Relaxed point defects in In2AgAl2Zn2Li3S10 (P1)

Each is one defect in a periodic cell, named by the atoms that it adds and removes. Nearby atoms may have rearranged, and its site needn't be the most stable one. Unless it was free, the lattice is the bulk crystal's, which may come from another functional.

P in place of one S atom (Ag3Al6In6Li9PS29Zn6, charge -1), loosely relaxed in r2SCAN+rVV10:
60
Lattice="3.4313 -5.2345 8.2114 7.7965 -2.2892 -8.1347 9.0068 7.5845 0.0292" pbc="T T T"
S 15.614 3.652 -6.779
Al 12.266 0.657 -6.283
Li 13.433 4.315 -6.236
S 11.218 -1.033 -5.194
S 12.342 2.534 -5.003
Li 16.844 3.319 -4.779
In 8.921 -0.437 -4.536
S 8.847 1.781 -3.521
S 7.891 -2.333 -3.443
S 15.618 1.765 -3.442
Li 5.63 -1.644 -3.165
Li 12.386 -1.609 -3.134
Al 6.683 2.222 -3.086
Al 13.463 2.23 -3.06
S 5.71 0.483 -2.086
S 12.42 0.541 -2.013
S 11.202 -3.388 -1.873
S 13.485 4.175 -1.871
Zn 8.997 -2.596 -1.424
Ag 3.412 1.251 -1.422
Ag 10.066 1.25 -1.351
Zn 11.299 4.978 -1.406
Ag 16.842 1.236 -1.302
S 2.364 -0.655 -0.208
S 9.059 -0.684 -0.182
S 7.876 -4.193 -0.056
S 15.826 -0.667 -0.093
S 10.16 3.404 -0.062
S 14.588 -4.15 -0.01
In 0.043 -0.019 0.038
Zn 5.621 -3.556 0.138
In 13.512 0.002 0.106
In 6.755 0.093 0.134
Zn 12.347 -3.535 0.175
Zn 7.845 3.941 0.19
P 6.659 2.276 1.332
S 11.118 -5.284 1.418
S 5.537 -1.652 1.361
S 12.265 -1.615 1.418
S 13.395 2.266 1.397
Al 8.93 -4.58 1.894
Li 3.373 -0.927 1.879
Li 10.086 -0.885 1.898
Al 11.195 2.955 1.885
S 7.935 -6.292 2.958
S 10.215 1.275 2.987
S 9.05 -2.716 3.139
S 11.324 4.832 3.129
Li 6.788 -1.89 3.36
Li 13.537 -1.883 3.407
In 7.818 1.861 3.503
In 14.631 1.89 3.641
S 5.553 -3.487 4.652
S 6.864 0.002 4.774
S 13.602 0.034 4.794
Al 3.394 -3.039 5.073
Li 11.322 0.705 5.051
S 11.389 2.854 6.154
S 10.173 -1.064 6.289
Zn 7.978 -0.305 6.764

P in place of one S atom (Ag3Al6In6Li9PS29Zn6, charge +1), relaxed in r2SCAN+rVV10:
60
Lattice="3.4313 -5.2345 8.2114 7.7965 -2.2892 -8.1347 9.0068 7.5845 0.0292" pbc="T T T"
S 15.648 3.662 -6.775
Al 12.24 0.62 -6.288
Li 13.444 4.294 -6.232
S 11.2 -1.138 -5.334
S 12.37 2.475 -4.994
Li 10.127 3.22 -4.78
Li 16.905 3.383 -4.778
In 8.959 -0.465 -4.518
S 15.68 1.736 -3.566
S 8.856 1.752 -3.47
S 7.902 -2.315 -3.386
Li 5.624 -1.654 -3.152
Li 12.379 -1.651 -3.22
Al 13.546 2.107 -3.084
Al 6.679 2.204 -3.078
S 5.643 0.502 -2.065
S 12.472 0.461 -2.025
S 13.632 4.014 -1.854
S 11.235 -3.3 -1.834
Zn 11.421 4.211 -1.5
Zn 9.028 -2.578 -1.377
Ag 10.169 1.205 -1.38
Ag 16.666 1.289 -1.29
S 2.015 -0.762 -0.906
S 9.084 -0.651 -0.122
S 15.852 -0.695 -0.103
S 7.906 -4.175 -0.018
S 14.603 -4.162 -0.005
In 6.766 -0.009 0.045
In 13.547 -0.004 0.135
In 20.044 0.176 0.075
S 10.122 3.249 0.091
Zn 7.865 4.008 0.148
Zn 5.666 -3.621 0.241
Zn 12.361 -3.498 0.208
S 5.442 -1.61 1.295
S 11.142 -5.264 1.441
S 6.643 2.24 1.369
S 12.315 -1.595 1.495
Li 3.208 -0.985 1.503
S 13.437 2.222 1.493
Al 8.939 -4.596 1.931
Li 10.118 -0.926 1.946
Al 11.259 2.915 2.004
S 7.948 -6.321 2.976
S 10.284 1.202 3.062
S 11.35 4.889 3.066
S 9.052 -2.726 3.16
Li 6.801 -1.853 3.239
In 7.943 1.808 3.578
In 14.702 1.936 3.785
S 5.56 -3.341 4.578
S 6.865 -0.015 4.715
Al 3.409 -2.903 5.04
Li 11.146 0.834 5.255
P 13.62 0.53 5.594
S 11.241 3.068 6.09
S 10.144 -1.103 6.338
Ag 6.766 -3.897 6.728
Zn 7.943 -0.306 6.738

P in place of one S atom (Ag3Al6In6Li9PS29Zn6, charge +3), loosely relaxed in r2SCAN+rVV10:
60
Lattice="3.4313 -5.2345 8.2114 7.7965 -2.2892 -8.1347 9.0068 7.5845 0.0292" pbc="T T T"
In 7.903 -2.203 -8.069
S 15.678 3.778 -6.709
Al 12.157 0.773 -6.42
Li 13.391 4.289 -6.391
S 11.325 -0.964 -5.255
S 12.289 2.578 -5.079
Li 17.007 3.444 -4.777
In 9.013 -0.403 -4.596
S 15.563 1.872 -3.657
S 7.935 -2.246 -3.468
Li 5.608 -1.903 -3.406
S 8.722 1.724 -3.393
Li 12.403 -1.546 -3.171
Al 6.491 1.913 -3.095
Al 13.379 2.219 -3.119
S 5.46 0.143 -2.204
S 12.395 0.547 -2.011
S 11.205 -3.283 -1.908
S 13.516 4.119 -1.89
Zn 9.015 -2.542 -1.48
Ag 16.785 1.272 -1.48
Ag 3.361 1.214 -1.379
S 6.327 3.58 -1.444
Zn 11.428 5.008 -1.399
Ag 10.068 1.29 -1.331
S 15.799 -0.699 -0.29
S 9.016 -0.607 -0.194
S 7.914 -4.184 -0.137
S 2.43 -0.671 -0.104
S 14.259 -4.206 -0.04
In 6.661 0.061 -0.025
S 10.331 3.373 0.026
Zn 5.667 -3.555 0.108
In 13.493 0.036 0.136
Zn 12.096 -3.405 0.212
P 6.45 2.599 0.51
Zn 8.273 4.008 0.715
S 5.575 -1.629 1.327
S 11.114 -5.237 1.427
S 13.503 2.273 1.444
S 12.234 -1.536 1.487
Al 8.909 -4.622 1.855
Li 10.014 -0.884 1.93
Li 3.459 -0.908 1.994
Al 11.371 2.959 2.001
S 16.912 1.222 2.852
S 9.031 -2.765 3.132
S 10.314 1.246 3.053
S 11.398 4.85 3.176
Li 6.818 -1.929 3.278
Li 13.467 -1.894 3.501
In 14.706 1.875 3.694
In 8.276 1.86 4.238
S 5.616 -3.457 4.681
S 6.879 -0.007 4.663
S 13.66 0.032 4.881
Al 3.451 -2.971 5.123
Li 11.505 0.81 5.11
S 11.414 2.919 6.198
Zn 7.646 -0.438 6.77

P in place of one S atom (Ag3Al6In6Li9PS29Zn6, atomic moments summing to 0.5 μB), loosely relaxed in r2SCAN+rVV10:
60
Lattice="3.4313 -5.2345 8.2114 7.7965 -2.2892 -8.1347 9.0068 7.5845 0.0292" pbc="T T T"
S 15.549 3.622 -6.752
Al 12.247 0.635 -6.321
S 11.248 -1.054 -5.218
P 12.501 2.599 -5.097
Li 16.862 3.352 -4.787
In 8.948 -0.455 -4.558
S 8.898 1.769 -3.542
S 15.624 1.78 -3.495
S 7.911 -2.322 -3.427
Li 5.63 -1.672 -3.155
Li 12.368 -1.615 -3.133
Al 6.734 2.21 -3.093
Al 13.468 2.232 -3.007
S 5.72 0.494 -2.076
S 12.409 0.528 -2.018
S 11.215 -3.401 -1.87
S 13.494 4.173 -1.805
Zn 9.027 -2.604 -1.416
Ag 3.369 1.155 -1.447
Ag 10.08 1.253 -1.36
Ag 16.888 1.307 -1.368
Zn 11.299 4.957 -1.386
S 2.333 -0.695 -0.169
S 9.098 -0.678 -0.163
S 15.819 -0.62 -0.221
S 14.622 -4.211 -0.076
S 7.884 -4.177 -0.043
S 10.131 3.384 -0.04
In 6.778 -0.038 0.07
In 13.508 -0.001 0.092
Zn 7.861 3.984 0.146
In 9.018 7.529 0.086
Zn 5.622 -3.573 0.191
Zn 12.381 -3.574 0.154
S 11.128 -5.301 1.41
S 5.54 -1.642 1.401
S 12.279 -1.644 1.381
S 6.659 2.22 1.356
S 13.386 2.246 1.42
Li 16.831 -0.715 1.832
Al 8.951 -4.569 1.897
Li 3.361 -0.95 1.901
Li 10.118 -0.909 1.914
Al 11.194 2.954 1.9
S 7.954 -6.257 2.985
S 10.199 1.258 2.978
S 11.318 4.817 3.147
S 9.087 -2.713 3.15
Li 6.827 -1.926 3.359
Li 13.49 -1.82 3.368
In 7.879 1.856 3.618
In 14.638 1.879 3.661
S 5.557 -3.489 4.641
S 6.84 -0.015 4.728
S 13.612 0.017 4.81
Al 3.401 -3.052 5.084
Li 11.323 0.679 5.055
S 11.401 2.826 6.149
S 10.162 -1.09 6.311
Zn 7.951 -0.31 6.74

P in place of one S atom (Ag3Al6In6Li9PS29Zn6, charge +2, atomic moments summing to 0.7 μB), loosely relaxed in r2SCAN+rVV10:
60
Lattice="3.4313 -5.2345 8.2114 7.7965 -2.2892 -8.1347 9.0068 7.5845 0.0292" pbc="T T T"
In 7.874 -2.199 -8.066
S 15.646 3.797 -6.704
Al 12.169 0.76 -6.416
S 11.328 -0.975 -5.252
S 12.29 2.576 -5.086
Li 16.99 3.458 -4.792
In 9.019 -0.394 -4.574
S 15.548 1.891 -3.677
S 7.961 -2.257 -3.467
Li 5.635 -1.878 -3.374
S 8.75 1.757 -3.416
Li 12.42 -1.575 -3.175
Al 6.528 1.921 -3.081
Al 13.373 2.233 -3.121
S 5.519 0.161 -2.184
S 12.41 0.535 -2.04
S 11.205 -3.303 -1.907
S 13.503 4.13 -1.886
Zn 9.015 -2.546 -1.457
Ag 16.776 1.282 -1.503
Ag 3.381 1.209 -1.412
S 6.354 3.576 -1.409
Zn 11.392 5.005 -1.405
Ag 10.08 1.269 -1.332
S 15.801 -0.689 -0.295
S 9.047 -0.635 -0.159
S 7.905 -4.196 -0.129
S 2.391 -0.667 -0.141
S 14.286 -4.223 -0.027
In 6.703 0.058 -0.004
S 10.307 3.378 0.01
Zn 5.662 -3.539 0.115
In 13.491 0.037 0.11
Zn 12.127 -3.422 0.207
P 6.47 2.584 0.547
Zn 8.259 4.027 0.724
S 5.569 -1.623 1.343
S 11.108 -5.234 1.433
S 13.474 2.274 1.423
S 12.241 -1.534 1.462
Li 16.799 -0.927 1.824
Al 8.902 -4.616 1.862
Li 3.434 -0.904 1.943
Li 10.031 -0.897 1.955
Al 11.337 2.96 1.98
S 16.917 1.227 2.877
S 10.287 1.257 3.058
S 9.029 -2.769 3.153
S 11.375 4.852 3.158
Li 6.811 -1.936 3.292
Li 13.466 -1.9 3.461
In 14.689 1.875 3.673
In 8.286 1.877 4.316
S 5.58 -3.479 4.66
S 6.908 -0.019 4.69
S 13.654 0.015 4.846
Al 3.432 -2.979 5.103
Li 11.517 0.823 5.081
S 11.396 2.914 6.187
Zn 7.665 -0.449 6.808
